Relaxed surfaces of Nb6Ti5ZnO26 (P2/m)

Miller indices refer to the conventional cell with roughly a = 12.8 Å, b = 7.6 Å, c = 10.4 Å, beta = 101.0°. A slab's termination, or an adsorbate's site, needn't be the most stable one. Unless it was free, the lattice is the bulk crystal's, which may come from another functional.

A (001) slab (12 Nb, 52 O, 10 Ti and 2 Zn atoms), relaxed in r2SCAN:
76
Lattice="7.5925 0 0 0 12.7476 0 0 0 23.2638" pbc="T T F"
O 0.005 8.181 6.11
O 3.802 8.311 6.249
O 2.003 10.774 6.179
O 5.601 10.775 6.181
O 1.928 1.973 6.284
O 5.675 1.973 6.282
O 0.005 4.26 6.314
O 3.802 4.29 6.342
O 1.942 5.949 6.28
O 5.661 5.949 6.282
O 0.005 12.534 6.311
Zn 0.004 10.162 6.444
O 3.803 12.453 6.397
Ti 3.801 6.411 6.628
Nb 3.801 10.218 6.615
Ti 1.864 0.121 6.659
Ti 5.732 0.121 6.66
Ti 1.915 3.766 6.668
Ti 5.689 3.766 6.667
Nb 0.006 6.454 6.659
O 1.905 3.825 8.448
O 5.7 3.823 8.448
O 0.007 6.505 8.441
O 3.797 6.46 8.416
O 0.001 10.21 8.409
O 1.872 0.073 8.463
O 5.73 0.076 8.463
O 3.797 10.208 8.453
Nb 7.58 10.187 10.17
Nb 3.783 6.47 10.329
Nb 1.875 0.098 10.379
Nb 5.684 0.099 10.379
O 1.843 1.962 10.385
O 5.618 1.962 10.386
Nb 1.876 3.827 10.393
Nb 5.686 3.826 10.392
O 3.785 4.319 10.381
O 7.582 4.321 10.366
O 1.901 5.998 10.381
O 5.67 5.992 10.381
O 3.761 8.336 10.386
O 7.526 8.336 10.387
Nb 3.785 10.202 10.445
O 1.902 10.674 10.393
O 5.67 10.68 10.394
O 3.785 12.353 10.393
O 7.582 12.351 10.407
Nb 7.578 6.485 10.607
O 1.904 0.099 12.325
O 5.701 0.102 12.324
O 1.872 3.849 12.31
O 5.732 3.848 12.309
O 3.796 6.466 12.32
O 0.007 10.168 12.332
O 0.001 6.463 12.368
O 3.797 10.215 12.359
Ti 1.911 0.157 14.105
Ti 5.692 0.159 14.105
Ti 1.874 3.802 14.114
Ti 5.737 3.804 14.113
Nb 0.005 10.213 14.115
Ti 3.801 10.266 14.146
Nb 3.799 6.459 14.159
Zn 0.005 6.497 14.336
O 3.799 4.21 14.371
O 3.802 12.381 14.43
O 1.923 1.951 14.49
O 5.68 1.951 14.491
O 0.003 4.148 14.462
O 3.799 8.363 14.524
O 1.94 10.724 14.495
O 5.662 10.721 14.492
O 0.004 12.412 14.458
O 2.006 5.897 14.601
O 5.592 5.898 14.598
O 0.006 8.486 14.66

A (001) slab with H2O added as an adsorbate (2 H, 12 Nb, 53 O, 10 Ti and 2 Zn atoms), relaxed in r2SCAN with the first 28 atoms held:
79
Lattice="7.5925 0 0 0 12.7476 0 0 0 23.2638" pbc="T T F"
O 0.005 8.181 6.11
O 3.802 8.311 6.249
O 2.003 10.774 6.179
O 5.601 10.775 6.181
O 1.928 1.973 6.284
O 5.675 1.973 6.282
O 0.005 4.26 6.314
O 3.802 4.29 6.342
O 1.942 5.949 6.28
O 5.661 5.949 6.282
O 0.005 12.534 6.311
Zn 0.004 10.162 6.444
O 3.803 12.453 6.397
Ti 3.801 6.411 6.628
Nb 3.801 10.218 6.615
Ti 1.864 0.121 6.659
Ti 5.732 0.121 6.66
Ti 1.915 3.766 6.668
Ti 5.689 3.766 6.667
Nb 0.006 6.454 6.659
O 1.905 3.825 8.448
O 5.7 3.823 8.448
O 0.007 6.505 8.441
O 3.797 6.46 8.416
O 0.001 10.21 8.409
O 1.872 0.073 8.463
O 5.73 0.076 8.463
O 3.797 10.208 8.453
Nb 7.557 10.186 10.168
Nb 1.85 0.101 10.379
Nb 5.659 0.101 10.378
O 1.752 1.963 10.38
O 5.531 1.962 10.375
Nb 1.849 3.826 10.387
Nb 5.657 3.824 10.387
O 3.762 4.316 10.386
O 7.56 4.322 10.366
O 1.88 5.995 10.373
O 5.648 5.983 10.387
Nb 3.758 6.473 10.355
O 3.701 8.338 10.386
O 7.429 8.337 10.376
Nb 3.764 10.203 10.44
O 1.882 10.674 10.394
O 5.652 10.686 10.393
O 7.564 12.349 10.41
O 3.766 12.355 10.391
Nb 7.552 6.487 10.585
O 1.911 0.107 12.324
O 5.704 0.11 12.323
O 1.87 3.842 12.308
O 5.729 3.822 12.307
O 0.005 6.479 12.347
O 3.78 6.468 12.337
O 0.011 10.151 12.339
O 3.799 10.218 12.349
Ti 1.929 0.167 14.106
Ti 5.682 0.161 14.104
Ti 1.841 3.808 14.105
Ti 5.745 3.794 14.105
Nb 0.013 10.245 14.118
Ti 3.807 10.252 14.136
Nb 3.817 6.416 14.206
Zn 0.008 6.589 14.282
O 3.804 4.269 14.409
O 3.808 12.39 14.434
O 1.956 1.95 14.501
O 5.649 1.945 14.5
O 7.589 4.045 14.474
O 1.937 5.866 14.549
O 5.653 5.903 14.508
O 3.811 8.38 14.509
O 1.951 10.732 14.5
O 5.665 10.727 14.495
O 0.01 12.411 14.464
O 0.025 8.527 14.725
H 2.683 6.423 16.621
O 3.645 6.505 16.56
H 3.859 7.395 16.865

A (001) slab with H2O added as an adsorbate (2 H, 12 Nb, 53 O, 10 Ti and 2 Zn atoms), relaxed in r2SCAN with the first 28 atoms held:
79
Lattice="7.5925 0 0 0 12.7476 0 0 0 23.2638" pbc="T T F"
O 0.005 8.181 6.11
O 3.802 8.311 6.249
O 2.003 10.774 6.179
O 5.601 10.775 6.181
O 1.928 1.973 6.284
O 5.675 1.973 6.282
O 0.005 4.26 6.314
O 3.802 4.29 6.342
O 1.942 5.949 6.28
O 5.661 5.949 6.282
O 0.005 12.534 6.311
Zn 0.004 10.162 6.444
O 3.803 12.453 6.397
Ti 3.801 6.411 6.628
Nb 3.801 10.218 6.615
Ti 1.864 0.121 6.659
Ti 5.732 0.121 6.66
Ti 1.915 3.766 6.668
Ti 5.689 3.766 6.667
Nb 0.006 6.454 6.659
O 1.905 3.825 8.448
O 5.7 3.823 8.448
O 0.007 6.505 8.441
O 3.797 6.46 8.416
O 0.001 10.21 8.409
O 1.872 0.073 8.463
O 5.73 0.076 8.463
O 3.797 10.208 8.453
Nb 7.559 10.184 10.167
Nb 3.765 6.47 10.327
Nb 1.852 0.096 10.369
Nb 5.661 0.099 10.371
O 1.769 1.96 10.381
O 5.544 1.962 10.376
Nb 1.856 3.824 10.391
Nb 5.664 3.824 10.389
O 3.769 4.314 10.377
O 7.567 4.321 10.37
O 1.883 5.997 10.376
O 5.655 5.983 10.38
O 3.715 8.336 10.393
O 7.435 8.334 10.375
O 1.884 10.674 10.392
O 5.653 10.685 10.411
O 7.565 12.347 10.406
O 3.767 12.354 10.409
Nb 3.765 10.199 10.489
Nb 7.557 6.486 10.599
O 1.888 0.111 12.324
O 5.715 0.128 12.32
O 1.878 3.84 12.311
O 5.732 3.838 12.31
O 3.793 6.442 12.305
O 0.037 10.14 12.325
O 0.001 6.477 12.363
O 3.77 10.205 12.392
Ti 1.887 0.166 14.094
Ti 5.711 0.183 14.094
Ti 1.872 3.799 14.113
Ti 5.741 3.811 14.11
Nb 3.804 6.43 14.146
Nb 0.015 10.213 14.103
Ti 3.828 10.352 14.22
Zn 0.014 6.506 14.323
O 3.805 4.194 14.387
O 3.807 12.359 14.41
O 1.933 1.939 14.508
O 5.673 1.948 14.508
O 0.011 4.109 14.463
O 3.817 8.28 14.531
O 5.685 10.72 14.453
O 1.906 10.762 14.52
O 7.586 12.429 14.454
O 1.994 5.874 14.594
O 5.619 5.871 14.586
O 0.021 8.496 14.693
H 3.885 9.14 16.446
O 3.724 10.096 16.465
H 2.773 10.182 16.609

A (001) slab with H2O added as an adsorbate (2 H, 12 Nb, 53 O, 10 Ti and 2 Zn atoms), relaxed in r2SCAN with the first 28 atoms held:
79
Lattice="7.5925 0 0 0 12.7476 0 0 0 23.2638" pbc="T T F"
O 0.005 8.181 6.11
O 3.802 8.311 6.249
O 2.003 10.774 6.179
O 5.601 10.775 6.181
O 1.928 1.973 6.284
O 5.675 1.973 6.282
O 0.005 4.26 6.314
O 3.802 4.29 6.342
O 1.942 5.949 6.28
O 5.661 5.949 6.282
O 0.005 12.534 6.311
Zn 0.004 10.162 6.444
O 3.803 12.453 6.397
Ti 3.801 6.411 6.628
Nb 3.801 10.218 6.615
Ti 1.864 0.121 6.659
Ti 5.732 0.121 6.66
Ti 1.915 3.766 6.668
Ti 5.689 3.766 6.667
Nb 0.006 6.454 6.659
O 1.905 3.825 8.448
O 5.7 3.823 8.448
O 0.007 6.505 8.441
O 3.797 6.46 8.416
O 0.001 10.21 8.409
O 1.872 0.073 8.463
O 5.73 0.076 8.463
O 3.797 10.208 8.453
Nb 7.563 10.186 10.169
Nb 3.77 6.472 10.327
Nb 1.858 0.097 10.371
Nb 5.667 0.097 10.412
O 1.779 1.963 10.382
O 5.58 1.966 10.4
Nb 1.859 3.825 10.391
Nb 5.67 3.825 10.384
O 3.772 4.317 10.38
O 7.572 4.324 10.364
O 1.89 5.998 10.38
O 5.657 5.992 10.379
O 3.723 8.336 10.384
O 7.463 8.334 10.377
Nb 3.77 10.204 10.436
O 1.888 10.675 10.386
O 5.657 10.679 10.4
O 3.771 12.35 10.384
O 7.572 12.347 10.42
Nb 7.563 6.487 10.603
O 1.93 0.11 12.318
O 5.676 0.09 12.34
O 1.878 3.843 12.313
O 5.738 3.882 12.303
O 3.792 6.469 12.321
O 0.024 10.143 12.326
O 0.003 6.467 12.365
O 3.777 10.208 12.352
Ti 1.921 0.155 14.09
Ti 1.882 3.802 14.113
Ti 5.749 3.844 14.095
Nb 0 10.203 14.107
Ti 3.796 10.263 14.133
Ti 5.73 0.172 14.168
Nb 3.799 6.466 14.158
Zn 0.018 6.502 14.329
O 3.805 4.218 14.38
O 0.014 12.418 14.415
O 1.937 1.951 14.51
O 5.703 1.988 14.466
O 0.017 4.161 14.47
O 3.795 8.363 14.531
O 1.927 10.717 14.497
O 5.657 10.701 14.459
O 3.775 12.364 14.456
O 2.011 5.901 14.604
O 5.6 5.907 14.595
O 0.011 8.48 14.664
O 5.557 0.123 16.454
H 4.606 12.701 16.479
H 5.649 1.064 16.646

A (001) slab with H2O added as an adsorbate (2 H, 12 Nb, 53 O, 10 Ti and 2 Zn atoms), relaxed in r2SCAN with the first 28 atoms held:
79
Lattice="7.5925 0 0 0 12.7476 0 0 0 23.2638" pbc="T T F"
O 0.005 8.181 6.11
O 3.802 8.311 6.249
O 2.003 10.774 6.179
O 5.601 10.775 6.181
O 1.928 1.973 6.284
O 5.675 1.973 6.282
O 0.005 4.26 6.314
O 3.802 4.29 6.342
O 1.942 5.949 6.28
O 5.661 5.949 6.282
O 0.005 12.534 6.311
Zn 0.004 10.162 6.444
O 3.803 12.453 6.397
Ti 3.801 6.411 6.628
Nb 3.801 10.218 6.615
Ti 1.864 0.121 6.659
Ti 5.732 0.121 6.66
Ti 1.915 3.766 6.668
Ti 5.689 3.766 6.667
Nb 0.006 6.454 6.659
O 1.905 3.825 8.448
O 5.7 3.823 8.448
O 0.007 6.505 8.441
O 3.797 6.46 8.416
O 0.001 10.21 8.409
O 1.872 0.073 8.463
O 5.73 0.076 8.463
O 3.797 10.208 8.453
Nb 7.536 10.185 10.168
Nb 1.825 0.102 10.379
Nb 5.634 0.102 10.376
O 1.673 1.963 10.375
O 5.457 1.961 10.368
Nb 1.822 3.824 10.386
Nb 5.631 3.821 10.386
O 3.743 4.316 10.387
O 7.541 4.327 10.368
O 1.861 5.996 10.371
O 5.628 5.978 10.396
Nb 3.736 6.473 10.354
O 3.649 8.337 10.381
O 7.348 8.338 10.368
Nb 3.744 10.202 10.44
O 1.864 10.674 10.394
O 5.635 10.691 10.393
O 7.546 12.345 10.41
O 3.747 12.353 10.39
Nb 7.529 6.492 10.585
O 1.913 0.117 12.321
O 5.704 0.119 12.32
O 1.871 3.837 12.307
O 5.73 3.808 12.305
O 0.01 6.494 12.345
O 3.768 6.476 12.338
O 0.019 10.145 12.334
O 3.792 10.211 12.347
Ti 1.932 0.168 14.103
Ti 5.682 0.159 14.1
Ti 1.841 3.806 14.103
Ti 5.748 3.787 14.102
Nb 0.014 10.243 14.114
Ti 3.805 10.248 14.134
Nb 3.82 6.41 14.204
Zn 0.019 6.583 14.287
O 3.812 4.271 14.405
O 3.809 12.395 14.43
O 5.653 1.945 14.502
O 1.957 1.952 14.499
O 7.592 4.05 14.465
O 5.656 5.907 14.496
O 3.814 8.387 14.52
O 1.951 10.734 14.497
O 5.666 10.732 14.485
O 0.012 12.411 14.458
O 1.944 5.865 14.562
O 0.022 8.526 14.72
H 2.71 6.427 16.641
O 3.666 6.547 16.564
H 3.822 7.486 16.726

A (001) slab with NH3 added as an adsorbate (3 H, 1 N, 12 Nb, 52 O, 10 Ti and 2 Zn atoms), relaxed in r2SCAN with the first 28 atoms held:
80
Lattice="7.5925 0 0 0 12.7476 0 0 0 23.2638" pbc="T T F"
O 0.005 8.181 6.11
O 3.802 8.311 6.249
O 2.003 10.774 6.179
O 5.601 10.775 6.181
O 1.928 1.973 6.284
O 5.675 1.973 6.282
O 0.005 4.26 6.314
O 3.802 4.29 6.342
O 1.942 5.949 6.28
O 5.661 5.949 6.282
O 0.005 12.534 6.311
Zn 0.004 10.162 6.444
O 3.803 12.453 6.397
Ti 3.801 6.411 6.628
Nb 3.801 10.218 6.615
Ti 1.864 0.121 6.659
Ti 5.732 0.121 6.66
Ti 1.915 3.766 6.668
Ti 5.689 3.766 6.667
Nb 0.006 6.454 6.659
O 1.905 3.825 8.448
O 5.7 3.823 8.448
O 0.007 6.505 8.441
O 3.797 6.46 8.416
O 0.001 10.21 8.409
O 1.872 0.073 8.463
O 5.73 0.076 8.463
O 3.797 10.208 8.453
Nb 7.571 10.188 10.167
Nb 3.776 6.471 10.326
Nb 1.869 0.095 10.369
Nb 5.68 0.092 10.434
O 1.808 1.962 10.385
O 5.593 1.968 10.413
Nb 1.867 3.824 10.39
Nb 5.676 3.821 10.38
O 3.778 4.316 10.381
O 7.577 4.32 10.366
O 1.894 5.996 10.382
O 5.661 5.996 10.376
O 3.743 8.334 10.383
O 7.493 8.334 10.379
Nb 3.778 10.202 10.432
O 1.895 10.672 10.392
O 5.663 10.674 10.396
O 3.776 12.346 10.395
O 7.583 12.343 10.409
Nb 7.569 6.487 10.603
O 1.906 0.111 12.32
O 5.703 0.07 12.336
O 1.876 3.844 12.316
O 5.737 3.912 12.306
O 3.789 6.472 12.323
O 0.016 10.148 12.327
O 7.592 6.472 12.366
O 3.791 10.198 12.353
Ti 1.912 0.153 14.09
Ti 1.876 3.8 14.114
Ti 5.747 3.871 14.09
Nb 0.004 10.216 14.106
Ti 3.806 10.26 14.13
Ti 5.683 0.202 14.202
Nb 3.79 6.464 14.157
Zn 0.022 6.53 14.326
O 5.672 1.997 14.436
O 3.798 4.234 14.393
O 3.792 12.376 14.417
O 1.931 1.95 14.519
O 0.013 4.145 14.479
O 3.783 8.357 14.54
O 1.941 10.724 14.501
O 5.659 10.669 14.499
O 0.023 12.404 14.452
O 1.997 5.907 14.602
O 5.604 5.913 14.592
O 0.02 8.496 14.688
N 5.692 0.141 16.477
H 4.887 0.645 16.828
H 6.531 0.604 16.805
H 5.673 11.945 16.844

A (001) slab with NH3 added as an adsorbate (3 H, 1 N, 12 Nb, 52 O, 10 Ti and 2 Zn atoms), relaxed in r2SCAN with the first 28 atoms held:
80
Lattice="7.5925 0 0 0 12.7476 0 0 0 23.2638" pbc="T T F"
O 0.005 8.181 6.11
O 3.802 8.311 6.249
O 2.003 10.774 6.179
O 5.601 10.775 6.181
O 1.928 1.973 6.284
O 5.675 1.973 6.282
O 0.005 4.26 6.314
O 3.802 4.29 6.342
O 1.942 5.949 6.28
O 5.661 5.949 6.282
O 0.005 12.534 6.311
Zn 0.004 10.162 6.444
O 3.803 12.453 6.397
Ti 3.801 6.411 6.628
Nb 3.801 10.218 6.615
Ti 1.864 0.121 6.659
Ti 5.732 0.121 6.66
Ti 1.915 3.766 6.668
Ti 5.689 3.766 6.667
Nb 0.006 6.454 6.659
O 1.905 3.825 8.448
O 5.7 3.823 8.448
O 0.007 6.505 8.441
O 3.797 6.46 8.416
O 0.001 10.21 8.409
O 1.872 0.073 8.463
O 5.73 0.076 8.463
O 3.797 10.208 8.453
Nb 7.565 10.189 10.169
Nb 3.771 6.468 10.318
Nb 1.858 0.101 10.374
Nb 5.666 0.107 10.366
O 1.786 1.963 10.385
O 5.572 1.957 10.408
Nb 1.859 3.83 10.379
O 3.767 4.329 10.377
O 7.575 4.326 10.378
O 1.888 6.001 10.375
O 5.658 5.997 10.387
O 3.724 8.338 10.382
O 7.471 8.339 10.379
Nb 3.773 10.2 10.441
O 1.891 10.677 10.396
O 5.658 10.677 10.391
O 3.772 12.356 10.394
O 7.572 12.352 10.409
Nb 5.668 3.833 10.456
Nb 7.565 6.489 10.596
O 5.706 0.049 12.32
O 1.91 0.111 12.332
O 1.892 3.839 12.308
O 5.705 3.867 12.327
O 3.783 6.481 12.315
O 0.018 10.15 12.338
O 0.005 6.479 12.359
O 3.792 10.206 12.361
Ti 5.694 0.11 14.084
Ti 1.924 0.159 14.104
Ti 1.918 3.807 14.097
Nb 3.792 6.461 14.145
Nb 0.015 10.22 14.118
Ti 3.796 10.251 14.143
Ti 5.795 3.775 14.23
Zn 0.012 6.543 14.31
O 3.767 4.249 14.383
O 3.804 12.379 14.444
O 5.703 1.91 14.45
O 1.947 1.953 14.522
O 0.009 4.131 14.457
O 3.783 8.37 14.54
O 1.948 10.723 14.502
O 5.666 10.722 14.493
O 0.018 12.397 14.473
O 1.978 5.912 14.601
O 5.589 5.956 14.593
O 0.009 8.503 14.703
N 5.613 3.77 16.479
H 4.72 3.366 16.73
H 5.666 4.714 16.842
H 6.353 3.212 16.887

A (001) slab with NH3 added as an adsorbate (3 H, 1 N, 12 Nb, 52 O, 10 Ti and 2 Zn atoms), relaxed in r2SCAN with the first 28 atoms held:
80
Lattice="7.5925 0 0 0 12.7476 0 0 0 23.2638" pbc="T T F"
O 0.005 8.181 6.11
O 3.802 8.311 6.249
O 2.003 10.774 6.179
O 5.601 10.775 6.181
O 1.928 1.973 6.284
O 5.675 1.973 6.282
O 0.005 4.26 6.314
O 3.802 4.29 6.342
O 1.942 5.949 6.28
O 5.661 5.949 6.282
O 0.005 12.534 6.311
Zn 0.004 10.162 6.444
O 3.803 12.453 6.397
Ti 3.801 6.411 6.628
Nb 3.801 10.218 6.615
Ti 1.864 0.121 6.659
Ti 5.732 0.121 6.66
Ti 1.915 3.766 6.668
Ti 5.689 3.766 6.667
Nb 0.006 6.454 6.659
O 1.905 3.825 8.448
O 5.7 3.823 8.448
O 0.007 6.505 8.441
O 3.797 6.46 8.416
O 0.001 10.21 8.409
O 1.872 0.073 8.463
O 5.73 0.076 8.463
O 3.797 10.208 8.453
Nb 7.557 10.187 10.167
Nb 1.85 0.1 10.378
Nb 5.658 0.1 10.378
O 1.747 1.962 10.379
O 5.54 1.961 10.376
Nb 1.852 3.826 10.383
Nb 5.659 3.824 10.383
O 3.765 4.311 10.382
O 7.562 4.318 10.374
O 1.879 5.99 10.373
O 5.652 5.979 10.38
Nb 3.761 6.47 10.373
O 3.698 8.341 10.386
O 7.431 8.338 10.374
Nb 3.763 10.2 10.436
O 1.881 10.674 10.395
O 5.652 10.685 10.395
O 7.563 12.347 10.412
O 3.765 12.358 10.39
Nb 7.553 6.487 10.583
O 1.907 0.11 12.325
O 5.701 0.114 12.325
O 1.886 3.832 12.309
O 5.721 3.825 12.308
O 0.002 6.485 12.345
O 3.79 6.464 12.328
O 0.011 10.148 12.342
O 3.794 10.231 12.351
Ti 1.924 0.165 14.105
Ti 5.681 0.167 14.104
Ti 1.855 3.803 14.101
Ti 5.753 3.803 14.1
Nb 0.006 10.24 14.119
Ti 3.801 10.263 14.132
Nb 3.8 6.432 14.229
Zn 0.008 6.579 14.281
O 3.801 4.257 14.449
O 3.803 12.391 14.436
O 1.953 1.947 14.507
O 5.653 1.946 14.509
O 0.005 4.052 14.472
O 1.947 5.882 14.522
O 5.655 5.884 14.513
O 3.799 8.382 14.498
O 1.943 10.732 14.504
O 5.66 10.728 14.498
O 0.006 12.409 14.467
O 0.007 8.521 14.728
N 3.804 6.507 16.591
H 2.977 6.989 16.921
H 4.623 6.999 16.927
H 3.809 5.57 16.977

A (001) slab with NH3 added as an adsorbate (3 H, 1 N, 12 Nb, 52 O, 10 Ti and 2 Zn atoms), relaxed in r2SCAN with the first 28 atoms held:
80
Lattice="7.5925 0 0 0 12.7476 0 0 0 23.2638" pbc="T T F"
O 0.005 8.181 6.11
O 3.802 8.311 6.249
O 2.003 10.774 6.179
O 5.601 10.775 6.181
O 1.928 1.973 6.284
O 5.675 1.973 6.282
O 0.005 4.26 6.314
O 3.802 4.29 6.342
O 1.942 5.949 6.28
O 5.661 5.949 6.282
O 0.005 12.534 6.311
Zn 0.004 10.162 6.444
O 3.803 12.453 6.397
Ti 3.801 6.411 6.628
Nb 3.801 10.218 6.615
Ti 1.864 0.121 6.659
Ti 5.732 0.121 6.66
Ti 1.915 3.766 6.668
Ti 5.689 3.766 6.667
Nb 0.006 6.454 6.659
O 1.905 3.825 8.448
O 5.7 3.823 8.448
O 0.007 6.505 8.441
O 3.797 6.46 8.416
O 0.001 10.21 8.409
O 1.872 0.073 8.463
O 5.73 0.076 8.463
O 3.797 10.208 8.453
Nb 7.576 10.187 10.166
Nb 3.778 6.476 10.321
Nb 1.871 0.095 10.368
Nb 5.678 0.097 10.367
O 1.827 1.962 10.384
O 5.603 1.962 10.383
Nb 1.873 3.826 10.391
Nb 5.679 3.825 10.391
O 3.781 4.314 10.379
O 7.578 4.322 10.369
O 1.896 5.997 10.38
O 5.667 5.99 10.38
O 3.749 8.333 10.399
O 7.505 8.335 10.378
O 1.894 10.68 10.401
O 5.67 10.686 10.404
O 3.782 12.358 10.402
O 7.579 12.353 10.412
Nb 3.781 10.204 10.509
Nb 7.572 6.487 10.602
O 1.905 0.115 12.326
O 5.703 0.119 12.325
O 1.871 3.846 12.313
O 5.731 3.843 12.313
O 3.795 6.431 12.313
O 0.012 10.142 12.33
O -0.001 6.479 12.368
O 3.793 10.215 12.385
Ti 1.912 0.169 14.094
Ti 5.692 0.17 14.092
Ti 1.863 3.803 14.113
Ti 5.742 3.804 14.113
Nb 3.798 6.427 14.146
Nb 0.004 10.231 14.105
Zn 0.004 6.531 14.325
Ti 3.798 10.274 14.258
O 3.798 4.215 14.387
O 1.928 1.955 14.508
O 5.675 1.955 14.51
O 0.003 4.125 14.471
O 3.798 8.319 14.499
O 1.922 10.748 14.485
O 5.681 10.749 14.472
O 0.005 12.423 14.466
O 3.802 12.392 14.456
O 1.991 5.894 14.605
O 5.607 5.894 14.603
O 0.002 8.516 14.72
N 3.824 10.184 16.518
H 4.599 9.597 16.805
H 2.964 9.77 16.856
H 3.933 11.1 16.936
